Relaxed structures from a DFT study of the coincidence interface of Mo(110) with Ru(0001)

They can include metastable forms and reference structures, such as a clean host or a free molecule. Learned potentials proposed many of the starting structures, and made any amorphous part.

A slab (Mo59Ru64), relaxed in r2SCAN with the first 16 atoms held:
123
Lattice="-5.4571 -7.7175 0 11.8238 -2.5725 0 0 0 28.2711" pbc="T T F"
Ru 6.358 -10.284 22.272
Ru 4.084 -8.676 22.272
Ru -0.691 -8.193 22.272
Ru 6.585 -7.55 22.272
Ru 1.81 -7.068 22.272
Ru -2.965 -6.586 22.272
Ru 9.086 -6.425 22.272
Ru 4.311 -5.942 22.272
Ru -0.464 -5.46 22.272
Ru 6.812 -4.817 22.272
Ru 2.037 -4.335 22.272
Ru 9.313 -3.692 22.272
Ru 4.539 -3.209 22.272
Ru -0.236 -2.727 22.272
Ru 7.04 -2.084 22.272
Ru 2.265 -1.601 22.272
Mo -4.847 -7.318 7.222
Mo -2.124 -7.316 7.219
Mo 0.606 -7.32 7.223
Mo 3.338 -7.319 7.21
Mo 6.068 -7.318 7.223
Mo -3.025 -4.75 7.22
Mo -0.3 -4.746 7.222
Mo 2.429 -4.744 7.223
Mo 5.161 -4.741 7.224
Mo 7.891 -4.748 7.217
Mo -1.205 -2.177 7.219
Mo 1.514 -2.171 7.22
Mo 4.244 -2.169 7.217
Mo 6.972 -2.179 7.22
Mo 9.704 -2.177 7.223
Mo -0.307 -8.601 9.341
Mo 2.426 -8.608 9.339
Mo 5.157 -8.602 9.344
Mo 1.522 -6.032 9.344
Mo 4.25 -6.029 9.343
Mo 6.983 -6.036 9.342
Mo 3.332 -3.455 9.342
Mo 6.067 -3.46 9.341
Mo 8.801 -3.465 9.341
Mo -3.937 -6.035 9.351
Mo -1.209 -6.026 9.35
Mo -2.12 -3.457 9.358
Mo 0.607 -3.46 9.351
Mo -0.294 -0.885 9.35
Mo 2.431 -0.887 9.358
Mo -4.855 -7.31 11.572
Mo -2.115 -7.31 11.592
Mo 0.608 -7.326 11.573
Mo 3.339 -7.317 11.554
Mo 6.065 -7.304 11.581
Mo -0.289 -4.75 11.572
Mo -3.028 -4.748 11.589
Mo 2.443 -4.743 11.581
Mo 5.167 -4.732 11.584
Mo 7.862 -4.727 11.588
Mo -1.202 -2.167 11.592
Mo 1.517 -2.174 11.589
Mo 4.273 -2.189 11.588
Mo 6.965 -2.189 11.587
Mo 9.698 -2.177 11.573
Mo 2.394 -8.654 13.757
Mo -0.328 -8.627 13.799
Mo 5.065 -8.573 13.786
Mo -3.984 -6.079 13.794
Mo 1.58 -6.109 13.786
Mo -1.15 -5.966 13.805
Mo 4.282 -5.984 13.794
Mo 6.999 -5.969 13.79
Mo -2.153 -3.46 13.812
Mo 0.581 -3.518 13.794
Mo 8.784 -3.494 13.799
Mo 3.39 -3.417 13.79
Mo 2.439 -0.92 13.812
Mo -0.257 -0.809 13.805
Ru 3.377 -7.264 15.94
Ru 6.137 -3.36 15.926
Ru 0.945 -8.352 16.024
Ru 8.186 -7.624 16.02
Ru -1.454 -6.889 16.045
Ru 5.871 -6.17 16.039
Ru 8.34 -4.97 15.993
Ru 3.576 -4.547 16.039
Ru 10.797 -3.976 16.045
Ru 1.435 -2.85 16.02
Ru 8.619 -2.202 16.024
Ru 3.885 -1.82 15.993
Ru 5.792 -8.904 16.081
Ru -3.935 -7.841 16.066
Ru 1.026 -5.533 16.081
Ru -1.097 -4.06 16.066
Ru 4.108 -8.675 18.14
Ru 1.802 -7.045 18.14
Ru 6.777 -4.803 18.102
Ru 4.563 -3.238 18.102
Ru 7.025 -2.104 18.099
Ru -0.677 -8.225 18.166
Ru 6.593 -7.547 18.162
Ru -2.987 -6.571 18.159
Ru 9.11 -6.408 18.167
Ru 4.296 -5.963 18.163
Ru -0.499 -5.501 18.176
Ru 2.038 -4.326 18.162
Ru 9.279 -3.689 18.166
Ru -0.215 -2.743 18.159
Ru 11.788 -2.613 18.176
Ru 2.272 -1.574 18.167
Ru 0.908 -8.365 20.243
Ru 3.393 -7.241 20.239
Ru 8.382 -4.986 20.239
Ru 8.618 -2.241 20.243
Ru 3.856 -1.786 20.239
Ru 5.668 -8.845 20.262
Ru -3.884 -7.879 20.259
Ru 8.176 -7.706 20.253
Ru -1.387 -6.77 20.267
Ru 5.892 -6.105 20.251
Ru 1.122 -5.63 20.262
Ru 3.631 -4.507 20.251
Ru -1.15 -4.024 20.259
Ru 10.887 -3.873 20.267
Ru 6.126 -3.377 20.258
Ru 1.361 -2.886 20.253

A slab (Mo60Ru64), relaxed in r2SCAN with the first 16 atoms held:
124
Lattice="-5.4571 -7.7175 0 11.8238 -2.5725 0 0 0 28.2711" pbc="T T F"
Ru 4.092 -8.682 22.272
Ru -0.683 -8.199 22.272
Ru 6.593 -7.556 22.272
Ru 1.818 -7.074 22.272
Ru -2.957 -6.592 22.272
Ru 4.319 -5.948 22.272
Ru -0.455 -5.466 22.272
Ru 6.821 -4.823 22.272
Ru 2.046 -4.341 22.272
Ru -2.729 -3.858 22.272
Ru 9.322 -3.697 22.272
Ru 4.547 -3.215 22.272
Ru -0.228 -2.733 22.272
Ru 7.048 -2.09 22.272
Ru 2.273 -1.607 22.272
Ru -0.001 0.001 22.272
Mo -4.785 -7.726 7.165
Mo -2.055 -7.728 7.167
Mo 0.679 -7.731 7.171
Mo 3.404 -7.727 7.168
Mo 6.134 -7.727 7.171
Mo -2.969 -5.152 7.171
Mo -0.237 -5.157 7.166
Mo 2.489 -5.156 7.17
Mo 5.225 -5.155 7.169
Mo 7.95 -5.154 7.168
Mo -1.145 -2.587 7.17
Mo 1.58 -2.588 7.169
Mo 4.314 -2.584 7.165
Mo 7.04 -2.58 7.171
Mo 9.768 -2.579 7.169
Mo 2.491 -9.018 9.3
Mo 5.22 -9.015 9.296
Mo -3.872 -6.439 9.295
Mo -1.142 -6.436 9.296
Mo 1.585 -6.441 9.294
Mo 4.308 -6.445 9.298
Mo 7.037 -6.445 9.3
Mo -2.055 -3.867 9.294
Mo 0.676 -3.866 9.296
Mo 3.406 -3.871 9.292
Mo 6.13 -3.871 9.296
Mo 8.857 -3.873 9.298
Mo -0.239 -1.294 9.292
Mo 2.495 -1.293 9.289
Mo 5.223 -1.294 9.295
Mo -4.776 -7.725 11.524
Mo -2.049 -7.719 11.521
Mo 0.68 -7.722 11.536
Mo 3.394 -7.735 11.54
Mo 6.126 -7.733 11.525
Mo 2.496 -5.159 11.537
Mo 5.22 -5.162 11.529
Mo 7.946 -5.166 11.54
Mo -2.961 -5.148 11.536
Mo -0.227 -5.143 11.535
Mo -1.149 -2.581 11.537
Mo 1.59 -2.573 11.501
Mo 4.312 -2.575 11.524
Mo 7.037 -2.589 11.525
Mo 9.763 -2.587 11.529
Mo 5.246 -8.99 13.744
Mo 0.745 -3.768 13.742
Mo 6.146 -3.838 13.744
Mo 2.463 -9.115 13.774
Mo 1.585 -6.46 13.79
Mo 6.955 -6.504 13.774
Mo -3.782 -6.44 13.763
Mo -1.117 -6.401 13.759
Mo 4.292 -6.428 13.78
Mo -2.073 -3.874 13.79
Mo 3.424 -3.891 13.752
Mo 8.879 -3.883 13.78
Mo -0.264 -1.283 13.752
Mo 2.472 -1.325 13.755
Mo 5.192 -1.209 13.763
Ru -2.219 -7.96 15.926
Ru 7.146 -8.962 16.045
Ru 5.068 -7.425 16.039
Ru 0.214 -6.934 16.039
Ru 2.732 -5.697 15.996
Ru -2.063 -5.324 16.039
Ru 5.207 -4.699 15.951
Ru 7.68 -3.483 16.039
Ru 2.943 -3.003 16.047
Ru -1.736 -2.537 15.996
Ru 10.204 -2.444 15.951
Ru 5.539 -2.037 16.045
Ru 0.734 -1.441 16.047
Ru 2.545 -8.37 16.071
Ru 7.63 -6.178 16.071
Ru 0.392 -4.268 16.06
Ru 4.111 -8.688 18.146
Ru -0.672 -8.23 18.143
Ru -2.989 -6.592 18.143
Ru 6.809 -4.807 18.146
Ru 2.03 -4.321 18.141
Ru 4.532 -3.228 18.137
Ru -0.204 -2.741 18.141
Ru -0.007 -0.018 18.137
Ru 6.619 -7.526 18.153
Ru 1.81 -7.029 18.177
Ru 4.32 -5.967 18.155
Ru -0.478 -5.498 18.176
Ru -2.684 -3.851 18.177
Ru 9.304 -3.703 18.155
Ru 7.068 -2.056 18.153
Ru 2.297 -1.574 18.173
Ru -2.264 -8.023 20.247
Ru 5.012 -7.385 20.249
Ru 2.742 -5.767 20.249
Ru 5.225 -4.66 20.238
Ru 7.737 -3.523 20.249
Ru -1.805 -2.552 20.249
Ru 10.234 -2.414 20.238
Ru 7.274 -9 20.254
Ru 2.513 -8.504 20.265
Ru 0.228 -6.917 20.256
Ru 7.515 -6.252 20.265
Ru -2.051 -5.306 20.256
Ru 0.454 -4.18 20.261
Ru 2.958 -3.041 20.257
Ru 5.46 -1.93 20.254
Ru 0.693 -1.439 20.257

A slab (Mo61Ru64), relaxed in r2SCAN with the first 16 atoms held:
125
Lattice="-5.4571 -7.7175 0 11.8238 -2.5725 0 0 0 28.2711" pbc="T T F"
Ru 6.357 -10.283 22.272
Ru 4.083 -8.675 22.272
Ru -0.692 -8.193 22.272
Ru 6.584 -7.55 22.272
Ru 1.809 -7.068 22.272
Ru -2.966 -6.585 22.272
Ru 9.085 -6.424 22.272
Ru 4.311 -5.942 22.272
Ru -0.464 -5.46 22.272
Ru 6.812 -4.817 22.272
Ru 2.037 -4.334 22.272
Ru 9.313 -3.691 22.272
Ru 4.538 -3.209 22.272
Ru -0.237 -2.726 22.272
Ru 7.039 -2.083 22.272
Ru 2.264 -1.601 22.272
Mo 6.562 -9.993 7.09
Mo -2.538 -7.433 7.08
Mo 0.187 -7.444 7.079
Mo 2.911 -7.444 7.088
Mo 5.643 -7.429 7.08
Mo 8.378 -7.425 7.069
Mo -0.71 -4.862 7.075
Mo 1.992 -4.869 7.088
Mo 4.724 -4.863 7.079
Mo 7.457 -4.849 7.075
Mo 10.205 -4.841 7.082
Mo 1.102 -2.286 7.084
Mo 3.815 -2.296 7.088
Mo 6.55 -2.304 7.088
Mo 9.282 -2.282 7.084
Mo 9.287 -6.139 9.147
Mo -0.722 -8.732 9.181
Mo 2.003 -8.747 9.194
Mo 4.736 -8.716 9.207
Mo 7.472 -8.706 9.185
Mo 1.096 -6.164 9.2
Mo 3.813 -6.15 9.181
Mo -1.615 -6.147 9.168
Mo 6.547 -6.131 9.168
Mo 0.182 -3.563 9.205
Mo 2.89 -3.586 9.194
Mo 5.627 -3.58 9.2
Mo 8.384 -3.575 9.205
Mo 11.117 -3.551 9.187
Mo 2.008 -0.999 9.207
Mo -2.476 -7.457 11.422
Mo 0.217 -7.452 11.431
Mo 5.599 -7.379 11.422
Mo 8.379 -7.424 11.369
Mo 7.542 -4.858 11.399
Mo -0.747 -4.785 11.399
Mo 4.706 -4.838 11.431
Mo 10.228 -4.809 11.443
Mo 6.649 -9.87 11.48
Mo 2.898 -7.507 11.453
Mo 1.951 -4.983 11.457
Mo 6.456 -2.38 11.457
Mo 1.084 -2.263 11.457
Mo 3.761 -2.329 11.453
Mo 9.31 -2.291 11.457
Mo 9.067 -6.451 13.726
Mo 4.22 -8.663 13.804
Mo -0.695 -8.243 13.771
Mo 6.619 -7.652 13.815
Mo -3.073 -6.587 13.815
Mo 4.265 -5.961 13.771
Mo -0.463 -5.625 13.799
Mo 6.656 -4.87 13.799
Mo 2.165 -4.088 13.835
Mo 9.104 -3.811 13.823
Mo -0.281 -2.964 13.823
Mo 11.596 -2.874 13.841
Mo 7.228 -1.88 13.835
Mo 2.23 -1.468 13.804
Mo 1.838 -6.905 13.883
Mo 4.682 -3.127 13.883
Ru 7.255 -9.014 16.002
Ru 2.511 -8.479 16.04
Ru -2.263 -8.015 16.009
Ru 5.002 -7.364 16.009
Ru 0.23 -6.9 16.027
Ru 7.508 -6.248 15.998
Ru 2.743 -5.746 16.046
Ru -2.046 -5.281 15.998
Ru 10.001 -5.129 15.968
Ru 5.222 -4.642 16.027
Ru 0.469 -4.184 16.023
Ru 7.703 -3.511 16.023
Ru 2.973 -3.018 16.04
Ru 10.199 -2.387 16.03
Ru 5.472 -1.888 16.046
Ru 0.697 -1.457 16.03
Ru 4.097 -8.668 18.15
Ru 6.594 -7.552 18.128
Ru -2.971 -6.576 18.128
Ru 9.09 -6.419 18.133
Ru -0.466 -5.458 18.142
Ru 6.814 -4.818 18.142
Ru 9.305 -3.697 18.139
Ru -0.24 -2.736 18.139
Ru 11.808 -2.574 18.141
Ru 2.267 -1.586 18.15
Ru -0.69 -8.188 18.159
Ru 1.813 -7.054 18.158
Ru 4.315 -5.939 18.159
Ru 2.042 -4.32 18.159
Ru 4.549 -3.201 18.158
Ru 7.05 -2.073 18.159
Ru 7.27 -8.992 20.25
Ru 9.999 -5.132 20.249
Ru 2.501 -8.505 20.256
Ru -2.28 -8.018 20.252
Ru 5.005 -7.381 20.252
Ru 0.221 -6.896 20.256
Ru 7.501 -6.259 20.251
Ru 2.726 -5.77 20.259
Ru -2.054 -5.29 20.251
Ru 5.229 -4.649 20.256
Ru 0.448 -4.167 20.255
Ru 7.727 -3.526 20.255
Ru 2.952 -3.036 20.256
Ru 10.227 -2.399 20.253
Ru 5.455 -1.912 20.259
Ru 0.677 -1.433 20.253

A slab (Mo60Ru64), relaxed in r2SCAN with the first 16 atoms held:
124
Lattice="-5.4571 -7.7175 0 11.8238 -2.5725 0 0 0 28.2711" pbc="T T F"
Ru 6.363 -10.287 22.272
Ru 4.089 -8.68 22.272
Ru -0.686 -8.197 22.272
Ru 6.59 -7.554 22.272
Ru 1.815 -7.072 22.272
Ru -2.96 -6.589 22.272
Ru 9.092 -6.429 22.272
Ru 4.317 -5.946 22.272
Ru -0.458 -5.464 22.272
Ru 6.818 -4.821 22.272
Ru 2.043 -4.339 22.272
Ru 9.319 -3.695 22.272
Ru 4.544 -3.213 22.272
Ru -0.231 -2.731 22.272
Ru 7.045 -2.088 22.272
Ru 2.27 -1.605 22.272
Mo -3.161 -7.849 7.167
Mo -0.437 -7.845 7.169
Mo 2.291 -7.841 7.162
Mo 5.021 -7.837 7.167
Mo 7.752 -7.841 7.166
Mo -1.342 -5.271 7.162
Mo 1.384 -5.27 7.167
Mo 4.115 -5.271 7.167
Mo 6.838 -5.268 7.163
Mo 9.575 -5.27 7.167
Mo 0.473 -2.696 7.167
Mo 3.201 -2.7 7.168
Mo 5.925 -2.697 7.167
Mo 8.661 -2.696 7.166
Mo 11.392 -2.7 7.163
Mo 1.386 -9.127 9.291
Mo 4.11 -9.129 9.286
Mo 6.842 -9.134 9.289
Mo -2.253 -6.554 9.291
Mo 0.476 -6.554 9.294
Mo 3.204 -6.551 9.293
Mo 5.93 -6.558 9.293
Mo 8.661 -6.559 9.286
Mo -0.43 -3.981 9.293
Mo 2.297 -3.979 9.301
Mo 5.021 -3.982 9.294
Mo 7.746 -3.985 9.289
Mo 10.478 -3.986 9.293
Mo 1.386 -1.412 9.294
Mo 4.115 -1.407 9.299
Mo -3.163 -7.843 11.537
Mo -0.429 -7.834 11.51
Mo 2.301 -7.839 11.528
Mo 5.017 -7.847 11.511
Mo 7.755 -7.85 11.521
Mo -1.344 -5.262 11.528
Mo 1.391 -5.26 11.524
Mo 4.116 -5.264 11.54
Mo 6.838 -5.28 11.526
Mo 9.567 -5.276 11.511
Mo 0.479 -2.692 11.54
Mo 3.211 -2.686 11.544
Mo 5.931 -2.697 11.537
Mo 8.652 -2.696 11.521
Mo 11.381 -2.704 11.526
Mo 6.837 -9.161 13.744
Mo 0.456 -6.583 13.724
Mo 7.722 -3.999 13.744
Mo 1.41 -9.176 13.767
Mo 4.125 -9.091 13.76
Mo 5.949 -6.667 13.752
Mo -2.307 -6.548 13.767
Mo 3.206 -6.484 13.776
Mo 8.692 -6.532 13.76
Mo -0.368 -3.957 13.776
Mo 2.301 -3.973 13.792
Mo 5.008 -4.001 13.788
Mo 10.369 -4.005 13.752
Mo 1.373 -1.43 13.788
Mo 4.186 -1.307 13.751
Ru 8.09 -7.759 15.934
Ru 1.162 -5.584 15.93
Ru 8.626 -2.35 15.934
Ru 5.669 -8.852 16.048
Ru 0.822 -8.292 16.035
Ru -3.861 -7.833 16.006
Ru -1.278 -6.808 16.035
Ru 8.402 -4.997 16.048
Ru 3.648 -4.572 16.037
Ru 6.174 -3.351 16.006
Ru 1.288 -2.903 16.037
Ru 3.393 -7.344 16.055
Ru 5.861 -5.979 16.064
Ru -1.241 -4.067 16.055
Ru 3.755 -1.918 16.052
Ru -0.777 -1.285 16.064
Ru -0.716 -8.24 18.145
Ru 6.569 -7.533 18.137
Ru 1.809 -7.066 18.135
Ru -2.933 -6.583 18.141
Ru -0.451 -5.468 18.135
Ru 9.346 -3.709 18.137
Ru 7.043 -2.06 18.141
Ru 6.374 -10.261 18.164
Ru 4.084 -8.726 18.173
Ru 9.05 -6.449 18.173
Ru 4.306 -5.979 18.155
Ru 6.839 -4.802 18.164
Ru 2.049 -4.33 18.164
Ru 4.557 -3.245 18.161
Ru -0.258 -2.751 18.155
Ru 2.236 -1.603 18.161
Ru 0.897 -8.364 20.25
Ru -3.868 -7.872 20.247
Ru 8.168 -7.733 20.244
Ru -1.371 -6.76 20.25
Ru 1.132 -5.627 20.237
Ru 3.624 -4.517 20.249
Ru 6.139 -3.371 20.247
Ru 1.348 -2.907 20.249
Ru 8.625 -2.267 20.244
Ru 5.672 -8.84 20.256
Ru 3.395 -7.252 20.26
Ru 5.906 -6.108 20.26
Ru 8.412 -4.99 20.256
Ru -1.155 -4.035 20.26
Ru 10.91 -3.859 20.26
Ru 3.849 -1.784 20.265

A periodic cell (Mo90Ru64), relaxed in r2SCAN with the first 31 atoms held:
154
Lattice="-5.4571 -7.7175 0 11.8238 -2.5725 0 -0.0549 -0.0776 21.9907" pbc="T T T"
Mo 2.323 -7.851 1.108
Mo -3.177 -7.839 1.074
Mo 5.046 -7.805 1.119
Mo 7.784 -7.841 1.082
Mo -0.359 -7.738 1.109
Mo 6.824 -5.354 1.087
Mo 1.372 -5.29 1.102
Mo -1.36 -5.247 1.108
Mo 4.095 -5.174 1.103
Mo 9.6 -5.237 1.119
Mo 0.573 -2.684 1.103
Mo 3.237 -2.653 1.105
Mo 5.942 -2.711 1.074
Mo 8.653 -2.667 1.082
Mo 11.317 -2.744 1.087
Ru -0.761 -8.306 20.759
Ru -5.352 -7.652 20.769
Ru 6.519 -7.525 20.813
Ru 1.785 -7.045 20.793
Ru 4.373 -6.08 20.797
Ru -0.421 -5.486 20.793
Ru 6.843 -4.699 20.769
Ru 9.372 -3.754 20.813
Ru 4.515 -3.251 20.808
Ru -0.373 -2.724 20.797
Ru 2.247 -1.647 20.808
Ru 4.053 -8.743 20.893
Ru -2.884 -6.585 20.858
Ru 9.047 -6.485 20.893
Ru 2.083 -4.284 20.929
Ru 7.027 -2.016 20.858
Mo 1.396 -9.121 3.317
Mo 4.118 -9.127 3.327
Mo 6.846 -9.129 3.32
Mo 5.939 -6.552 3.332
Mo 8.663 -6.552 3.327
Mo -2.248 -6.544 3.317
Mo 0.489 -6.538 3.348
Mo 3.21 -6.539 3.332
Mo -0.419 -3.973 3.332
Mo 2.308 -3.966 3.337
Mo 5.036 -3.97 3.321
Mo 7.752 -3.981 3.32
Mo 10.483 -3.977 3.332
Mo 1.395 -1.395 3.321
Mo 4.129 -1.391 3.321
Mo -0.425 -7.831 5.548
Mo 2.303 -7.835 5.55
Mo 7.756 -7.838 5.549
Mo -1.338 -5.26 5.55
Mo 6.846 -5.265 5.544
Mo 3.214 -2.684 5.55
Mo 8.665 -2.693 5.549
Mo 11.394 -2.693 5.544
Mo -3.154 -7.835 5.552
Mo 5.028 -7.835 5.55
Mo 1.394 -5.258 5.556
Mo 4.122 -5.258 5.552
Mo 9.577 -5.263 5.55
Mo 0.485 -2.686 5.552
Mo 5.938 -2.688 5.552
Mo 1.391 -9.121 7.776
Mo 4.119 -9.123 7.773
Mo 6.847 -9.126 7.777
Mo 5.937 -6.551 7.78
Mo -2.246 -6.548 7.776
Mo 0.483 -6.546 7.779
Mo 3.211 -6.544 7.782
Mo 8.666 -6.55 7.773
Mo -0.424 -3.973 7.782
Mo 2.305 -3.97 7.786
Mo 5.03 -3.976 7.78
Mo 7.753 -3.979 7.777
Mo 10.485 -3.979 7.78
Mo 1.391 -1.403 7.78
Mo 4.122 -1.401 7.787
Mo -3.157 -7.837 10.011
Mo -0.425 -7.83 9.985
Mo 2.307 -7.834 10.001
Mo 5.023 -7.841 9.99
Mo 7.759 -7.844 9.996
Mo -1.339 -5.256 10.001
Mo 1.397 -5.254 10
Mo 4.12 -5.26 10.016
Mo 6.845 -5.274 10.001
Mo 9.573 -5.27 9.99
Mo 0.484 -2.689 10.016
Mo 3.215 -2.682 10.016
Mo 5.937 -2.691 10.011
Mo 8.658 -2.692 9.996
Mo 11.386 -2.697 10.001
Mo 1.412 -9.176 12.234
Mo 6.841 -9.15 12.212
Mo 4.127 -9.086 12.233
Mo 5.955 -6.656 12.223
Mo 0.459 -6.58 12.194
Mo -2.306 -6.548 12.234
Mo 3.21 -6.489 12.243
Mo 8.698 -6.53 12.233
Mo -0.372 -3.957 12.243
Mo 7.733 -3.992 12.212
Mo 10.38 -3.997 12.223
Mo 4.185 -1.311 12.222
Mo 2.298 -3.98 12.26
Mo 5.011 -3.994 12.255
Mo 1.381 -1.427 12.255
Ru 8.079 -7.766 14.4
Ru 1.157 -5.594 14.41
Ru 8.625 -2.364 14.4
Ru 5.664 -8.872 14.525
Ru 0.817 -8.304 14.511
Ru -3.872 -7.84 14.48
Ru 3.388 -7.354 14.535
Ru -1.285 -6.818 14.511
Ru 8.387 -5.009 14.525
Ru 3.645 -4.589 14.505
Ru -1.247 -4.077 14.535
Ru 6.172 -3.366 14.48
Ru 1.275 -2.913 14.505
Ru 3.748 -1.929 14.526
Ru 5.859 -5.999 14.556
Ru -0.792 -1.295 14.556
Ru 6.379 -10.262 16.628
Ru -0.734 -8.268 16.598
Ru 6.561 -7.543 16.615
Ru 1.797 -7.07 16.598
Ru -2.934 -6.584 16.613
Ru 4.295 -6 16.628
Ru -0.449 -5.482 16.598
Ru 6.839 -4.798 16.628
Ru 2.049 -4.333 16.638
Ru 9.341 -3.721 16.615
Ru 4.547 -3.276 16.622
Ru -0.272 -2.771 16.628
Ru 7.044 -2.063 16.613
Ru 2.212 -1.625 16.622
Ru 4.07 -8.745 16.655
Ru 9.039 -6.47 16.655
Ru 5.647 -8.838 18.713
Ru 0.871 -8.361 18.698
Ru -3.828 -7.881 18.672
Ru 8.139 -7.756 18.69
Ru 3.369 -7.288 18.72
Ru -1.356 -6.786 18.698
Ru 5.915 -6.091 18.711
Ru 1.144 -5.612 18.664
Ru 8.425 -5.014 18.713
Ru 3.625 -4.562 18.706
Ru -1.178 -4.073 18.72
Ru 6.119 -3.339 18.672
Ru 1.307 -2.923 18.706
Ru 8.615 -2.304 18.69
Ru 3.81 -1.841 18.679
Ru -0.898 -1.273 18.711

A periodic cell (Mo89Ru64), relaxed in r2SCAN with the first 31 atoms held:
153
Lattice="-5.4571 -7.7175 0 11.8238 -2.5725 0 -0.0549 -0.0776 21.9907" pbc="T T T"
Mo 2.322 -7.85 1.108
Mo -3.178 -7.838 1.074
Mo 5.045 -7.804 1.119
Mo 7.783 -7.84 1.082
Mo -0.36 -7.738 1.109
Mo 6.823 -5.354 1.087
Mo 1.371 -5.289 1.102
Mo -1.36 -5.247 1.108
Mo 4.094 -5.173 1.103
Mo 9.599 -5.236 1.119
Mo 0.573 -2.684 1.103
Mo 3.236 -2.652 1.105
Mo 5.941 -2.71 1.074
Mo 8.652 -2.667 1.082
Mo 11.317 -2.743 1.087
Ru -0.762 -8.306 20.759
Ru -5.353 -7.652 20.769
Ru 6.519 -7.525 20.813
Ru 1.784 -7.045 20.793
Ru 4.372 -6.079 20.797
Ru -0.421 -5.485 20.793
Ru 6.842 -4.699 20.769
Ru 9.371 -3.754 20.813
Ru 4.514 -3.25 20.808
Ru -0.374 -2.723 20.797
Ru 2.246 -1.646 20.808
Ru 4.052 -8.742 20.893
Ru -2.885 -6.584 20.858
Ru 9.046 -6.485 20.893
Ru 2.083 -4.283 20.929
Ru 7.026 -2.016 20.858
Mo 1.418 -9.115 3.325
Mo 4.143 -9.122 3.335
Mo 6.868 -9.122 3.327
Mo -2.225 -6.539 3.323
Mo 3.232 -6.535 3.341
Mo 5.96 -6.545 3.338
Mo 8.684 -6.547 3.334
Mo -0.398 -3.967 3.339
Mo 2.331 -3.96 3.344
Mo 5.061 -3.965 3.329
Mo 7.775 -3.976 3.327
Mo 10.505 -3.971 3.341
Mo 1.417 -1.389 3.327
Mo 4.15 -1.385 3.329
Mo 0.512 -6.533 3.357
Mo -3.114 -7.819 5.565
Mo -0.381 -7.821 5.561
Mo 2.348 -7.825 5.564
Mo 5.074 -7.825 5.566
Mo 7.799 -7.827 5.557
Mo 6.892 -5.257 5.561
Mo -1.297 -5.247 5.565
Mo 1.437 -5.248 5.568
Mo 4.166 -5.248 5.567
Mo 9.62 -5.25 5.567
Mo 0.529 -2.676 5.561
Mo 3.259 -2.673 5.561
Mo 5.983 -2.679 5.565
Mo 8.708 -2.68 5.561
Mo 11.437 -2.683 5.561
Mo 1.463 -9.108 7.805
Mo 4.181 -9.107 7.795
Mo 6.909 -9.11 7.796
Mo -2.181 -6.532 7.793
Mo 0.551 -6.534 7.795
Mo 3.279 -6.528 7.8
Mo 6.004 -6.536 7.802
Mo 8.734 -6.529 7.796
Mo -0.358 -3.96 7.795
Mo 2.368 -3.956 7.807
Mo 5.099 -3.962 7.795
Mo 7.819 -3.96 7.797
Mo 10.553 -3.962 7.794
Mo 1.461 -1.392 7.792
Mo 4.192 -1.387 7.799
Mo -3.075 -7.815 10.016
Mo -0.347 -7.806 10.005
Mo 2.389 -7.812 10.034
Mo 5.11 -7.825 10.02
Mo 7.847 -7.819 10.004
Mo -1.253 -5.225 10.02
Mo 1.481 -5.241 10.023
Mo 4.214 -5.249 10.032
Mo 6.946 -5.246 10.031
Mo 9.674 -5.232 10.035
Mo 0.552 -2.653 10.038
Mo 3.313 -2.671 10.029
Mo 6.024 -2.672 10.039
Mo 8.782 -2.691 10.039
Mo 11.467 -2.688 10.039
Mo 1.511 -9.154 12.247
Mo 6.925 -9.157 12.212
Mo 0.535 -6.553 12.219
Mo 6.082 -6.63 12.227
Mo -2.224 -6.509 12.236
Mo 8.818 -6.473 12.247
Mo -0.284 -3.894 12.234
Mo 7.916 -3.936 12.24
Mo 1.522 -1.413 12.232
Mo 4.267 -1.294 12.239
Mo 4.216 -9.099 12.26
Mo 3.33 -6.468 12.265
Mo 2.38 -3.967 12.26
Mo 5.121 -3.998 12.262
Ru 8.062 -7.752 14.397
Ru 10.876 -3.844 14.425
Ru 8.58 -2.325 14.423
Ru 5.637 -8.859 14.502
Ru 0.787 -8.303 14.518
Ru -3.924 -7.84 14.47
Ru 3.323 -7.36 14.547
Ru -1.317 -6.816 14.522
Ru 1.123 -5.585 14.451
Ru 8.334 -5.013 14.522
Ru 3.622 -4.568 14.51
Ru -1.263 -4.085 14.513
Ru 6.148 -3.362 14.492
Ru 1.215 -2.876 14.451
Ru 3.705 -1.917 14.522
Ru 5.785 -6.006 14.56
Ru 6.322 -10.301 16.554
Ru -0.762 -8.263 16.607
Ru 6.54 -7.543 16.611
Ru 1.759 -7.06 16.609
Ru -2.967 -6.584 16.604
Ru 9.024 -6.472 16.644
Ru 4.255 -5.996 16.635
Ru -0.477 -5.471 16.605
Ru 6.799 -4.804 16.631
Ru 2.024 -4.317 16.632
Ru 9.312 -3.719 16.585
Ru 4.524 -3.264 16.62
Ru -0.319 -2.735 16.566
Ru 7.014 -2.058 16.627
Ru 2.178 -1.621 16.609
Ru 4.049 -8.734 16.655
Ru 5.646 -8.85 18.697
Ru 0.855 -8.359 18.702
Ru -3.86 -7.879 18.657
Ru 8.128 -7.756 18.683
Ru 3.354 -7.286 18.723
Ru -1.377 -6.781 18.697
Ru 5.899 -6.098 18.709
Ru 1.128 -5.601 18.667
Ru 8.412 -5.011 18.705
Ru 3.611 -4.555 18.709
Ru -1.185 -4.058 18.705
Ru 10.907 -3.845 18.701
Ru 6.103 -3.339 18.674
Ru 1.278 -2.912 18.69
Ru 8.605 -2.304 18.684
Ru 3.789 -1.838 18.678
